Relaxed point defects in Ga3InTe4 (Pm)

Each is one defect in a periodic cell, named by the atoms that it adds and removes. Nearby atoms may have rearranged, and its site needn't be the most stable one. Unless it was free, the lattice is the bulk crystal's, which may come from another functional.

Ga in place of one Te atom (Ga28In9Te35, charge -3), loosely relaxed in r2SCAN+rVV10:
72
Lattice="2.8685 0 -10.3645 0 -12.4016 0 -17.8332 0 0.1147" pbc="T T T"
In 0.63 -10.704 -9.484
In 0.12 -6.184 -9.507
In 0.629 -1.689 -9.476
Ga -8.932 -12.391 -9.394
Ga -8.862 -8.252 -9.404
Ga -8.863 -4.135 -9.404
Te -7.405 -10.352 -8.517
Te -7.35 -6.192 -8.516
Te -7.412 -2.036 -8.518
Ga -15.372 -12.393 -8.411
Ga -1.801 -10.347 -8.396
Te -3.72 -8.316 -8.381
Te 1.758 -8.205 -8.426
Te 1.781 -4.185 -8.429
Te -3.757 -4.09 -8.381
Ga -1.814 -2.071 -8.4
Te -3.637 0 -8.403
Te -12.743 -10.341 -8.173
Te -12.608 -6.202 -8.193
Ga -2.126 -6.189 -8.194
Te -12.726 -2.069 -8.166
Ga -11.021 -12.399 -8.1
Ga -10.953 -8.311 -8.132
Ga -10.949 -4.098 -8.127
Ga 0.809 -12.393 -6.529
Ga 0.532 -8.284 -6.064
Ga 0.551 -4.106 -6.066
Ga -8.335 -10.336 -5.994
Ga -8.329 -6.201 -6.015
Ga -8.34 -2.058 -5.996
Te -1.065 -10.376 -5.792
Te -1.052 -2.02 -5.797
Te -1.15 -6.187 -5.706
Te -10.044 -12.396 -5.611
Te -10.018 -8.265 -5.623
Te -10.016 -4.136 -5.625
Te -4.912 -8.271 -4.654
Te -4.92 -4.143 -4.651
Te -4.88 -0.012 -4.674
Te -13.891 -10.334 -4.432
Te -13.865 -6.202 -4.449
Te -13.889 -2.062 -4.429
Ga -6.578 -10.361 -4.319
Ga -6.602 -6.21 -4.32
Ga -6.586 -2.056 -4.318
Ga -15.807 -12.4 -4.233
Ga -15.609 -8.269 -4.193
Ga -15.598 -4.13 -4.188
Ga -3.92 -0.01 -2.165
Te -2.302 -10.308 -2.054
Ga -3.988 -8.299 -2.137
Ga -3.988 -4.11 -2.137
Te -2.297 -2.107 -2.054
Te -2.337 -6.204 -1.961
Te -7.79 -10.358 -1.931
Ga -13.051 -10.336 -1.94
Ga -12.988 -6.208 -1.95
Te -7.829 -6.207 -1.937
Ga -13.056 -2.067 -1.934
Te -7.797 -2.055 -1.931
Te -16.815 -8.26 -1.758
Te -16.809 -4.159 -1.757
Te -11.33 -8.292 -1.681
Te -11.338 -4.116 -1.676
Te -16.916 -0.004 -1.671
Te -11.369 -0.002 -1.656
In -6.209 -8.271 -0.8
In -6.211 -4.139 -0.798
In -6.13 -0.01 -0.803
In -15.288 -10.367 -0.628
In -15.215 -6.214 -0.637
In -15.293 -2.047 -0.624

Ga in place of one Te atom (Ga28In9Te35, charge +2, atomic moments summing to 0.6 μB), relaxed in r2SCAN+rVV10:
72
Lattice="2.8685 0 -10.3645 0 -12.4016 0 -17.8332 0 0.1147" pbc="T T T"
In 0.167 -6.184 -9.579
In 0.082 -10.717 -9.522
In 0.141 -1.582 -9.487
Ga -8.844 -8.279 -9.413
Ga -8.837 -4.131 -9.417
Ga -8.8 -0.001 -9.417
Ga -14.77 -0.061 -9.343
Te -7.38 -10.325 -8.481
Te 1.665 -8.478 -8.536
Te -7.407 -6.208 -8.474
Te 1.657 -3.898 -8.516
Te -7.387 -2.087 -8.478
Te -3.897 -12.4 -8.344
Te -12.671 -10.387 -8.318
Te -3.728 -8.263 -8.341
Te -12.717 -6.213 -8.276
Te -3.717 -4.121 -8.337
Te -12.649 -2.043 -8.322
Ga -2.037 -6.197 -8.17
Ga -10.899 -0.005 -8.171
Ga -2.15 -10.417 -8.119
Ga -10.946 -8.216 -8.141
Ga -10.938 -4.221 -8.141
Ga -2.121 -1.981 -8.136
Ga 0.634 -8.299 -6.078
Ga 0.619 -4.104 -6.066
Ga -8.392 -10.33 -5.983
Ga -8.394 -6.209 -5.959
Ga -8.398 -2.085 -5.979
Te -1.046 -6.21 -5.71
Te -1.182 -10.291 -5.62
Te -10.106 -8.278 -5.618
Te -10.104 -4.147 -5.616
Te -1.199 -2.12 -5.607
Te -10.082 -0.005 -5.643
Ga 0.378 -0.016 -5.645
Te -4.98 -0.006 -4.658
Te -4.926 -8.272 -4.618
Te -4.923 -4.132 -4.608
Te -13.737 -10.313 -4.535
Te -13.796 -6.209 -4.506
Te -13.736 -2.114 -4.537
Ga -6.647 -10.32 -4.288
Ga -6.623 -6.207 -4.27
Ga -6.651 -2.092 -4.286
Ga -15.332 -0.013 -4.29
Ga -15.506 -8.272 -4.218
Ga -15.512 -4.151 -4.215
Ga -4.033 0 -2.187
Ga -3.982 -8.265 -2.116
Ga -3.979 -4.122 -2.102
Te -2.319 -10.37 -1.955
Ga -12.865 -10.349 -2.007
Ga -12.948 -6.205 -1.979
Te -2.284 -6.194 -2.004
Ga -12.857 -2.063 -2.013
Te -7.838 -10.321 -1.886
Te -16.78 -8.283 -1.854
Te -7.819 -6.203 -1.867
Te -7.839 -2.082 -1.882
Te -2.314 -2.019 -1.94
Te -16.729 -0.006 -1.887
Te -16.78 -4.135 -1.848
Te -11.262 -8.257 -1.678
Te -11.256 -4.157 -1.68
Te -11.214 -0.004 -1.687
In -15.126 -10.295 -0.764
In -6.217 -8.275 -0.793
In -6.218 -4.131 -0.79
In -15.117 -2.126 -0.771
In -6.248 -0.001 -0.799
In -15.206 -6.211 -0.716

Ga in place of one Te atom (Ga28In9Te35, charge -2, atomic moments summing to 0.5 μB), loosely relaxed in r2SCAN+rVV10:
72
Lattice="2.8685 0 -10.3645 0 -12.4016 0 -17.8332 0 0.1147" pbc="T T T"
In 0.444 -1.607 -9.593
In 0.373 -10.794 -9.52
In 0.201 -6.201 -9.547
Ga -8.902 -12.396 -9.386
Ga -8.873 -8.248 -9.394
Ga -8.869 -4.14 -9.393
Te -7.411 -10.334 -8.502
Te 1.739 -8.362 -8.483
Te -7.369 -6.195 -8.491
Te 1.753 -4.053 -8.495
Te -7.41 -2.058 -8.5
Te -3.708 -8.285 -8.387
Te -3.701 -4.107 -8.394
Ga -1.884 -2.039 -8.36
Ga -15.372 -0.017 -8.356
Te -3.725 -0.009 -8.404
Ga -1.936 -10.366 -8.29
Te -12.704 -10.341 -8.173
Te -12.654 -6.203 -8.206
Ga -2.048 -6.197 -8.23
Te -12.684 -2.073 -8.164
Ga -10.984 -12.399 -8.09
Ga -10.96 -8.283 -8.111
Ga -10.952 -4.13 -8.108
Ga 0.804 -12.356 -6.422
Ga 0.574 -8.299 -6.072
Ga 0.584 -4.073 -6.085
Ga -8.355 -10.328 -5.986
Ga -8.341 -6.205 -5.987
Ga -8.356 -2.067 -5.986
Te -1.051 -2.003 -5.802
Te -1.078 -10.362 -5.749
Te -1.089 -6.183 -5.744
Te -10.045 -12.399 -5.591
Te -10.041 -8.261 -5.602
Te -10.034 -4.143 -5.603
Te -4.89 -8.274 -4.654
Te -4.91 -4.152 -4.666
Te -4.91 -0.007 -4.699
Te -13.847 -6.194 -4.453
Te -13.856 -10.342 -4.431
Te -13.869 -2.041 -4.426
Ga -6.588 -10.34 -4.325
Ga -6.591 -6.218 -4.314
Ga -6.592 -2.076 -4.323
Ga -15.756 -12.387 -4.176
Ga -15.565 -8.277 -4.199
Ga -15.569 -4.115 -4.198
Ga -3.969 -4.128 -2.159
Ga -3.946 -0.014 -2.212
Ga -3.966 -8.291 -2.142
Te -2.291 -2.092 -2.095
Te -2.301 -10.334 -2.033
Te -2.295 -6.208 -2.002
Te -7.789 -10.353 -1.932
Ga -13.023 -10.337 -1.934
Ga -12.99 -6.205 -1.942
Te -7.81 -6.213 -1.928
Ga -13.03 -2.058 -1.928
Te -7.79 -2.066 -1.93
Te -16.804 -8.267 -1.785
Te -16.805 -4.146 -1.783
Te -11.326 -8.281 -1.663
Te -11.337 -4.121 -1.662
Te -16.887 -0.002 -1.654
Te -11.339 -12.4 -1.645
In -6.194 -8.279 -0.812
In -6.191 -4.144 -0.818
In -6.145 -0.01 -0.811
In -15.26 -10.353 -0.626
In -15.23 -6.209 -0.65
In -15.267 -2.059 -0.621

Te in place of one In atom (Ga27In8Te37, charge +1), relaxed in r2SCAN+rVV10:
72
Lattice="2.8685 0 -10.3645 0 -12.4016 0 -17.8332 0 0.1147" pbc="T T T"
In 0.134 -10.321 -9.595
In 0.153 -2.107 -9.61
In 0.169 -6.232 -9.544
Ga -8.812 -4.105 -9.399
Ga -8.832 -12.374 -9.296
Ga -8.813 -8.235 -9.266
Te 1.805 -0.004 -8.646
Te -7.312 -6.154 -8.511
Te 1.794 -4.152 -8.49
Te -7.332 -2.042 -8.514
Te -7.34 -10.314 -8.447
Te -3.771 -8.289 -8.385
Te 1.794 -8.297 -8.443
Te -3.766 -4.155 -8.41
Te -3.763 -0.028 -8.396
Te -12.609 -2.003 -8.269
Ga -2.08 -10.357 -8.223
Ga -2.078 -6.223 -8.221
Ga -2.068 -2.093 -8.248
Te -12.596 -6.16 -8.144
Ga -10.889 -4.076 -8.106
Ga -10.874 -12.359 -7.989
Ga -10.824 -8.165 -7.925
Te -12.45 -10.222 -7.817
Ga 0.658 -0.041 -6.245
Ga 0.547 -8.274 -6.078
Ga 0.61 -4.157 -6.091
Ga -8.252 -6.138 -5.985
Ga -8.265 -2.066 -5.986
Ga -8.307 -10.318 -5.933
Te -1.054 -10.404 -5.754
Te -1.066 -2.069 -5.779
Te -1.128 -6.203 -5.727
Te -9.98 -4.104 -5.608
Te -9.902 -8.188 -5.45
Te -9.948 -0.021 -5.506
Te -4.855 -8.292 -4.668
Te -4.798 -4.152 -4.669
Te -4.837 -0.015 -4.668
Te -13.789 -6.239 -4.45
Te -13.716 -2.17 -4.546
Te -13.887 -10.341 -4.377
Ga -15.445 -0.135 -4.446
Ga -6.542 -10.364 -4.289
Ga -6.506 -6.195 -4.326
Ga -6.508 -2.097 -4.326
Ga -15.562 -8.245 -4.243
Ga -15.527 -4.177 -4.223
Ga -3.966 -8.307 -2.171
Ga -3.934 -4.184 -2.17
Te -16.864 -0.232 -2.209
Ga -3.933 -0.031 -2.174
Te -2.257 -10.353 -2.016
Te -2.253 -6.266 -1.977
Te -7.785 -6.247 -1.96
Ga -12.996 -2.133 -1.986
Te -2.263 -2.117 -2.03
Ga -13.215 -10.378 -1.859
Te -7.8 -10.381 -1.918
Ga -12.966 -6.18 -1.93
Te -7.761 -2.093 -1.95
Te -16.771 -8.264 -1.783
Te -16.811 -4.237 -1.835
Te -11.264 -4.143 -1.675
Te -11.479 -12.36 -1.591
Te -11.494 -8.372 -1.553
In -6.196 -8.311 -0.828
In -6.181 -4.182 -0.847
In -6.165 -0.029 -0.832
In -15.252 -2.126 -0.728
In -15.153 -6.167 -0.568
Te -15.674 -10.542 -0.504

Te in place of one In atom (Ga27In8Te37, charge -1), relaxed in r2SCAN+rVV10:
72
Lattice="2.8685 0 -10.3645 0 -12.4016 0 -17.8332 0 0.1147" pbc="T T T"
In 0.163 -10.286 -9.699
In 0.172 -2.086 -9.653
In 0.193 -6.178 -9.601
Ga -8.856 -4.137 -9.362
Ga -8.875 -8.267 -9.262
Ga -8.87 -0.007 -9.301
Te 1.844 -12.372 -8.788
Te 1.829 -8.267 -8.584
Te -7.351 -6.194 -8.482
Te 1.813 -4.113 -8.501
Te -7.358 -2.075 -8.483
Te -3.724 -12.392 -8.409
Te -7.381 -10.334 -8.423
Te -3.717 -8.252 -8.395
Te -3.741 -4.118 -8.383
Ga -2.018 -10.326 -8.272
Ga -2.027 -2.059 -8.254
Te -12.63 -6.2 -8.184
Ga -2.024 -6.177 -8.229
Te -12.619 -2.047 -8.217
Ga -10.949 -4.123 -8.113
Ga -10.91 -12.389 -7.967
Ga -10.893 -8.213 -7.934
Te -12.484 -10.273 -7.773
Ga 0.78 -12.399 -6.339
Ga 0.7 -8.257 -6.147
Ga 0.671 -4.121 -6.062
Ga -8.305 -6.156 -5.973
Ga -8.313 -2.09 -5.976
Ga -8.353 -10.32 -5.924
Te -0.963 -10.373 -5.84
Te -1.045 -6.199 -5.763
Te -0.99 -2.003 -5.811
Te -10.026 -4.126 -5.602
Te -9.948 -0.037 -5.464
Te -9.954 -8.197 -5.445
Te -4.899 -12.388 -4.688
Te -4.881 -8.236 -4.676
Te -4.849 -4.117 -4.651
Te -13.676 -2.142 -4.516
Ga -15.356 -0.066 -4.51
Te -13.82 -6.215 -4.421
Te -13.816 -10.308 -4.336
Ga -6.573 -10.306 -4.298
Ga -6.558 -6.158 -4.319
Ga -6.565 -2.075 -4.32
Ga -15.601 -8.223 -4.152
Ga -15.51 -4.125 -4.144
Te -16.951 -0.117 -2.452
Ga -3.944 -12.388 -2.209
Ga -3.931 -8.218 -2.196
Te -2.273 -10.306 -2.124
Ga -3.986 -4.137 -2.149
Te -2.292 -2.081 -2.082
Te -16.974 -8.186 -1.961
Te -2.251 -6.148 -2.041
Te -7.772 -10.302 -1.898
Te -7.812 -6.198 -1.938
Ga -13.001 -2.062 -1.933
Te -7.811 -2.042 -1.935
Ga -13.264 -10.485 -1.779
Ga -13.112 -6.218 -1.848
Te -16.763 -4.062 -1.772
Te -11.368 -12.37 -1.573
Te -11.373 -4.175 -1.628
Te -11.57 -8.401 -1.527
In -6.161 -12.393 -0.849
In -6.149 -8.23 -0.836
In -6.221 -4.115 -0.83
In -15.404 -6.293 -0.671
In -15.268 -1.809 -0.706
Te -15.449 -11.101 -0.342

Te in place of one In atom (Ga27In8Te37, charge -3), relaxed in r2SCAN+rVV10:
72
Lattice="2.8685 0 -10.3645 0 -12.4016 0 -17.8332 0 0.1147" pbc="T T T"
Te -0.86 -10.346 -9.754
In 0.243 -6.492 -9.548
In 0.24 -1.751 -9.549
Ga -8.827 -8.238 -9.396
Ga -8.826 -4.14 -9.427
Ga -8.842 -0.024 -9.393
Te 1.618 -4.125 -8.6
Te -7.394 -10.337 -8.5
Te -7.358 -6.177 -8.476
Te -7.379 -2.085 -8.477
Te 2.05 -8.242 -8.357
Te -3.619 -4.131 -8.383
Te 2.067 -0.005 -8.371
Te -3.974 -8.156 -8.34
Te -3.974 -0.116 -8.348
Te -12.589 -10.329 -8.185
Ga -2.029 -6.302 -8.248
Te -12.627 -6.167 -8.229
Ga -10.907 -4.13 -8.175
Te -12.64 -2.101 -8.222
Ga -2.027 -1.96 -8.243
Ga -10.916 -8.234 -8.123
Ga -10.929 -0.028 -8.117
Ga -2.453 -10.34 -7.837
Ga 0.721 -12.387 -6.164
Ga 0.7 -8.276 -6.158
Ga 0.599 -4.136 -6.155
Ga -8.343 -10.335 -5.973
Ga -8.336 -6.164 -5.955
Ga -8.346 -2.113 -5.957
Te -1.053 -6.237 -5.746
Te -1.036 -2.025 -5.745
Te -0.954 -10.34 -5.647
Te -10.027 -8.252 -5.618
Te -10.082 -4.143 -5.648
Te -10.027 -0.017 -5.615
Te -4.987 -8.241 -4.787
Te -4.992 -0.048 -4.804
Te -4.896 -4.138 -4.611
Te -13.815 -6.209 -4.469
Te -13.817 -2.057 -4.46
Te -13.808 -10.329 -4.427
Ga -6.589 -10.345 -4.304
Ga -15.551 -4.135 -4.252
Ga -15.569 -12.391 -4.167
Ga -15.578 -8.271 -4.17
Ga -6.62 -6.179 -4.241
Ga -6.625 -2.102 -4.249
Ga -3.915 -12.375 -2.371
Ga -3.909 -8.306 -2.354
Te -2.27 -10.344 -2.343
Ga -3.939 -4.135 -2.091
Ga -12.945 -6.183 -1.962
Te -2.27 -6.214 -2.01
Ga -12.952 -2.082 -1.953
Te -2.266 -2.058 -2.01
Ga -12.963 -10.334 -1.92
Te -7.717 -10.337 -1.911
Te -7.729 -1.999 -1.855
Te -7.738 -6.279 -1.847
Te -16.764 -4.137 -1.83
Te -16.789 -12.393 -1.745
Te -16.791 -8.268 -1.746
Te -11.281 -8.265 -1.668
Te -11.247 -4.13 -1.695
Te -11.284 -0.003 -1.662
In -6.211 -4.139 -0.838
In -5.887 -12.21 -0.687
In -5.893 -8.464 -0.683
In -15.192 -6.196 -0.672
In -15.201 -2.073 -0.667
In -15.21 -10.332 -0.632

Te in place of one In atom (Ga27In8Te37, charge -2, atomic moments summing to 0.6 μB), relaxed in r2SCAN+rVV10:
72
Lattice="2.8685 0 -10.3645 0 -12.4016 0 -17.8332 0 0.1147" pbc="T T T"
Te -0.842 -10.558 -9.787
In 0.18 -6.327 -9.603
In 0.261 -1.755 -9.537
Ga -8.821 -8.244 -9.381
Ga -8.836 -4.163 -9.389
Ga -8.875 -0.021 -9.38
Te 1.645 -8.5 -8.618
Te 1.693 -4.138 -8.585
Te -7.404 -10.351 -8.482
Te -7.407 -2.079 -8.459
Te -7.351 -6.19 -8.443
Te -3.662 -4.073 -8.361
Te -3.895 -8.173 -8.345
Te -12.673 -6.224 -8.27
Te -3.913 -0.053 -8.335
Te 2.118 -0.078 -8.295
Te -12.617 -10.307 -8.212
Ga -2.052 -6.214 -8.247
Te -12.643 -2.126 -8.205
Ga -2.007 -1.948 -8.225
Ga -10.918 -8.245 -8.126
Ga -10.935 -4.167 -8.148
Ga -10.965 -0.024 -8.107
Ga -2.362 -10.304 -7.791
Ga 0.698 -8.269 -6.192
Ga 0.639 -4.122 -6.145
Ga 0.736 -0.011 -6.11
Ga -8.375 -10.334 -5.97
Ga -8.357 -6.174 -5.933
Ga -8.391 -2.104 -5.949
Te -1.031 -6.216 -5.771
Te -1.029 -2.034 -5.73
Te -0.936 -10.335 -5.594
Te -10.053 -8.253 -5.609
Te -10.104 -4.154 -5.619
Te -10.062 -0.009 -5.6
Te -4.971 -8.232 -4.757
Te -4.998 -0.027 -4.803
Te -4.919 -4.124 -4.617
Te -13.761 -6.188 -4.481
Te -13.78 -10.342 -4.442
Te -13.783 -2.053 -4.442
Ga -6.607 -10.323 -4.316
Ga -15.5 -8.256 -4.257
Ga -6.645 -2.087 -4.264
Ga -6.629 -6.177 -4.226
Ga -15.511 -4.125 -4.247
Ga -15.539 0.001 -4.134
Ga -3.914 -12.359 -2.381
Te -2.24 -10.334 -2.298
Ga -3.876 -8.291 -2.333
Te -2.256 -6.179 -2.051
Ga -3.929 -4.104 -2.122
Ga -12.926 -6.187 -1.956
Te -2.26 -2.032 -2.004
Ga -12.944 -10.317 -1.926
Te -7.729 -10.315 -1.909
Te -16.764 -8.271 -1.863
Ga -12.94 -2.089 -1.93
Te -7.707 -6.255 -1.805
Te -16.752 -4.131 -1.843
Te -7.728 -2.005 -1.845
Te -16.772 -12.398 -1.731
Te -11.256 -8.257 -1.651
Te -11.236 -4.135 -1.654
Te -11.288 -0.002 -1.64
In -5.972 -12.26 -0.751
In -6.165 -4.119 -0.803
In -15.2 -10.312 -0.658
In -5.92 -8.42 -0.721
In -15.195 -6.212 -0.711
In -15.189 -2.083 -0.649

Te in place of one Ga atom (Ga26In9Te37, charge -1), loosely relaxed in r2SCAN+rVV10:
72
Lattice="2.8685 0 -10.3645 0 -12.4016 0 -17.8332 0 0.1147" pbc="T T T"
In 0.087 -10.353 -9.49
In 0.092 -6.176 -9.517
In 0.102 -2.082 -9.514
Ga -8.692 -0.058 -9.461
Ga -8.798 -4.156 -9.393
Ga -8.669 -8.217 -9.273
Te -12.364 -10.321 -8.566
Te -3.892 -4.131 -8.466
Te -7.307 -10.364 -8.426
Te -3.831 -8.27 -8.381
Te 1.648 -8.258 -8.386
Te 1.715 -4.133 -8.378
Te -7.318 -2.132 -8.428
Te -3.845 -0.021 -8.393
Te 1.669 -0.023 -8.363
Te -7.28 -6.129 -8.344
Ga -2.157 -10.355 -8.173
Te -12.581 -6.227 -8.22
Ga -2.183 -6.159 -8.241
Ga -2.175 -2.109 -8.237
Te -12.557 -2.049 -8.219
Ga -10.754 -0.049 -8.179
Ga -10.793 -8.207 -8.115
Ga -10.879 -4.145 -8.105
Ga -8.312 -10.357 -5.957
Ga 0.343 -8.177 -6.03
Ga 0.507 -4.14 -5.964
Ga -8.337 -2.091 -5.971
Ga 0.37 -0.12 -5.999
Ga -8.334 -6.183 -5.901
Te -1.242 -10.357 -5.674
Te -1.337 -6.122 -5.731
Te -1.334 -2.158 -5.729
Te -10.016 -12.399 -5.612
Te -10.003 -8.286 -5.566
Te -10.046 -4.141 -5.563
Te -14.547 -10.406 -5.135
Te -4.854 -4.137 -4.666
Te -4.86 -8.287 -4.625
Te -4.861 -0.024 -4.629
Te -13.831 -2.076 -4.451
Te -13.886 -6.256 -4.449
Ga -6.561 -10.356 -4.289
Ga -6.541 -6.205 -4.284
Ga -6.576 -2.088 -4.31
Ga -15.784 -8.167 -4.223
Ga -15.726 -0.198 -4.216
Ga -15.542 -4.15 -4.145
Te -12.9 -9.631 -2.9
Ga -3.905 -4.127 -2.178
Ga -3.939 -8.281 -2.128
Ga -3.965 -0.032 -2.128
Te -2.281 -10.371 -1.919
Te -7.773 -10.338 -1.901
Ga -12.84 -6.36 -1.944
Te -7.714 -6.181 -1.899
Te -2.252 -6.206 -1.948
Te -7.794 -2.104 -1.934
Te -2.226 -2.057 -1.942
Ga -12.797 -2 -1.944
Te -16.841 -8.28 -1.76
Te -16.625 -12.362 -1.741
Te -11.298 -4.171 -1.665
Te -16.673 -4.14 -1.703
Te -11.05 -0.134 -1.609
Te -10.874 -8.065 -1.405
In -14.91 -10.235 -1.032
In -6.128 -4.1 -0.85
In -6.171 -8.279 -0.798
In -6.212 -0.038 -0.82
In -15.107 -6.292 -0.68
In -15.025 -2.072 -0.655

Te in place of one Ga atom (Ga26In9Te37, charge -3), relaxed in r2SCAN+rVV10:
72
Lattice="2.8685 0 -10.3645 0 -12.4016 0 -17.8332 0 0.1147" pbc="T T T"
Te -9.764 -12.396 -9.733
Ga -8.694 -8.449 -9.529
In 0.178 -6.208 -9.46
Ga -8.687 -3.937 -9.534
In 0.123 -10.305 -9.415
In 0.111 -2.1 -9.408
Te -7.405 -6.195 -8.75
Te -6.982 -10.196 -8.594
Te -6.965 -2.189 -8.617
Te -3.842 -8.223 -8.448
Te -3.848 -4.193 -8.433
Te -3.839 0.001 -8.39
Te 1.721 -8.256 -8.255
Ga -2.115 -6.206 -8.27
Te 1.672 -0.007 -8.289
Ga -2.176 -10.305 -8.186
Ga -10.774 -8.361 -8.201
Te -12.375 -6.188 -8.17
Te 1.698 -4.146 -8.236
Ga -10.763 -4.023 -8.201
Ga -2.187 -2.102 -8.178
Te -12.742 -10.206 -8.109
Te -12.733 -2.194 -8.099
Ga -11.217 -12.398 -7.699
Ga -8.019 -2.091 -6.258
Ga -8.036 -10.308 -6.24
Ga -8.174 -6.201 -6.205
Ga 0.406 -8.228 -5.887
Ga 0.389 -4.192 -5.877
Ga 0.401 -0.009 -5.901
Te -1.303 -10.324 -5.669
Te -9.784 -8.307 -5.708
Te -1.362 -6.216 -5.724
Te -9.769 -4.089 -5.712
Te -1.312 -2.089 -5.661
Te -9.597 -0.006 -5.61
Te -4.737 -12.4 -4.581
Te -14.166 -10.292 -4.638
Te -4.735 -8.267 -4.626
Te -4.736 -4.132 -4.616
Te -14.178 -2.139 -4.644
Ga -6.463 -6.2 -4.463
Ga -6.473 -10.331 -4.388
Te -14.041 -6.209 -4.424
Ga -6.473 -2.068 -4.39
Ga -15.728 -0.012 -4.057
Ga -15.775 -8.241 -3.991
Ga -15.785 -4.182 -3.987
Te -11.329 -0.006 -2.473
Ga -12.947 -10.364 -2.267
Ga -12.951 -2.045 -2.274
Ga -3.909 -8.242 -2.101
Te -7.774 -6.205 -2.093
Ga -3.925 -4.155 -2.086
Ga -3.951 -0.001 -2.052
Te -7.785 -10.331 -2.018
Ga -12.957 -6.207 -1.957
Te -7.796 -2.071 -2.021
Te -2.193 -6.193 -1.895
Te -2.254 -10.34 -1.85
Te -11.289 -8.286 -1.84
Te -11.291 -4.125 -1.846
Te -2.257 -2.066 -1.839
Te -16.72 -0.001 -1.61
Te -16.743 -8.353 -1.54
Te -16.727 -4.056 -1.53
In -6.216 -8.255 -0.883
In -6.235 -4.147 -0.873
In -6.257 -0.005 -0.838
In -15.173 -6.211 -0.622
In -14.822 -10.54 -0.491
In -14.81 -1.858 -0.482

Te in place of one Ga atom (Ga26In9Te37, charge -2, atomic moments summing to 0.6 μB), relaxed in r2SCAN+rVV10:
72
Lattice="2.8685 0 -10.3645 0 -12.4016 0 -17.8332 0 0.1147" pbc="T T T"
Te -9.716 -12.279 -9.746
Ga -8.781 -4.029 -9.552
Ga -8.671 -8.425 -9.502
In 0.102 -10.307 -9.423
In 0.146 -6.167 -9.437
In 0.127 -2.086 -9.415
Te -7.371 -6.159 -8.723
Te -7.304 -1.996 -8.743
Te -6.946 -10.148 -8.543
Te -3.882 -4.123 -8.464
Te -3.849 -8.2 -8.427
Te -3.847 -0.003 -8.413
Te 1.678 -12.389 -8.296
Te 1.684 -8.247 -8.263
Ga -2.193 -10.3 -8.184
Ga -10.755 -8.372 -8.18
Te -12.427 -6.254 -8.158
Ga -2.154 -6.169 -8.237
Ga -10.815 -4.107 -8.175
Te 1.707 -4.131 -8.226
Ga -2.172 -2.077 -8.188
Te -12.683 -10.262 -8.117
Te -12.689 -2.181 -8.117
Ga -11.145 -0.035 -7.671
Ga -8.02 -10.29 -6.201
Ga -8.161 -6.203 -6.177
Ga -8.06 -2.097 -6.237
Ga 0.39 -8.232 -5.891
Ga 0.389 -4.172 -5.876
Ga 0.402 0 -5.919
Te -1.309 -10.326 -5.667
Te -9.782 -8.302 -5.691
Te -1.36 -6.199 -5.699
Te -9.792 -4.11 -5.706
Te -1.31 -2.075 -5.665
Te -9.595 -12.4 -5.562
Te -4.726 -12.395 -4.606
Te -14.125 -10.313 -4.623
Te -4.718 -8.271 -4.616
Te -4.714 -4.145 -4.633
Te -14.142 -2.145 -4.625
Ga -6.453 -10.325 -4.36
Te -14.035 -6.217 -4.437
Ga -6.441 -6.209 -4.447
Ga -6.427 -2.08 -4.435
Ga -15.719 -0.025 -4.08
Ga -15.755 -8.26 -4.021
Ga -15.773 -4.182 -3.996
Te -11.286 -0.036 -2.423
Ga -12.916 -10.399 -2.253
Ga -12.931 -2.061 -2.256
Ga -3.914 -8.247 -2.084
Te -7.768 -6.207 -2.092
Ga -3.911 -4.155 -2.098
Te -7.77 -2.077 -2.085
Ga -3.94 -0.01 -2.071
Te -7.775 -10.332 -2.005
Ga -12.953 -6.233 -1.981
Te -2.256 -10.341 -1.851
Te -2.198 -6.202 -1.865
Te -11.286 -8.308 -1.818
Te -11.292 -4.153 -1.845
Te -2.245 -2.072 -1.847
Te -16.726 -0.029 -1.625
Te -16.71 -8.363 -1.549
Te -16.715 -4.085 -1.527
In -6.218 -8.252 -0.862
In -6.227 -4.141 -0.897
In -6.245 -0.017 -0.856
In -15.138 -6.22 -0.604
In -14.901 -10.506 -0.548
In -14.855 -1.918 -0.524
